Relaxed crystal structures

Bi2HgSe4 (C2/m), relaxed in r2SCAN+rVV10:
{"group": "C2/m", "cell": {"a": 14.625, "b": 4.197, "c": 14.746, "beta": 118.57}, "sites": [["Bi", "4i", 0.2253, 0, 0.3712], ["Bi", "4i", 0.3495, 0, 0.1367], ["Hg", "2a", 0, 0, 0], ["Hg", "2c", 0, 0, 0.5], ["Se", "4i", 0.0057, 0, 0.1722], ["Se", "4i", 0.1561, 0, 0.6749], ["Se", "4i", 0.313, 0, 0.9365], ["Se", "4i", 0.3804, 0, 0.5763]]}

HoBiSe3 (R3m), relaxed in r2SCAN+rVV10:
{"group": "R3m", "cell": {"a": 4.104, "c": 29.036}, "sites": [["Ho", "3a", 0, 0, 0], ["Bi", "3a", 0, 0, 0.2013], ["Se", "3a", 0, 0, 0.3811], ["Se", "3a", 0, 0, 0.6054], ["Se", "3a", 0, 0, 0.815]]}

HoBiSe3 (Pnma), relaxed in r2SCAN+rVV10:
{"group": "Pnma", "cell": {"a": 11.459, "b": 3.945, "c": 11.492}, "sites": [["Ho", "4c", 0.6869, 0.75, 0.4972], ["Bi", "4c", 0.5164, 0.25, 0.1987], ["Se", "4c", 0.628, 0.75, 0.0506], ["Se", "4c", 0.7231, 0.25, 0.3183], ["Se", "4c", 0.4569, 0.75, 0.3818]]}

HoBiSe3 (Pnma), relaxed in r2SCAN+rVV10:
{"group": "Pnma", "cell": {"a": 10.388, "b": 4.093, "c": 13.435}, "sites": [["Ho", "4c", 0.1653, 0.25, 0.0294], ["Bi", "4c", 0.0365, 0.25, 0.6545], ["Se", "4c", 0.1577, 0.25, 0.4641], ["Se", "4c", 0.3019, 0.25, 0.2137], ["Se", "4c", 0.4774, 0.25, 0.6196]]}
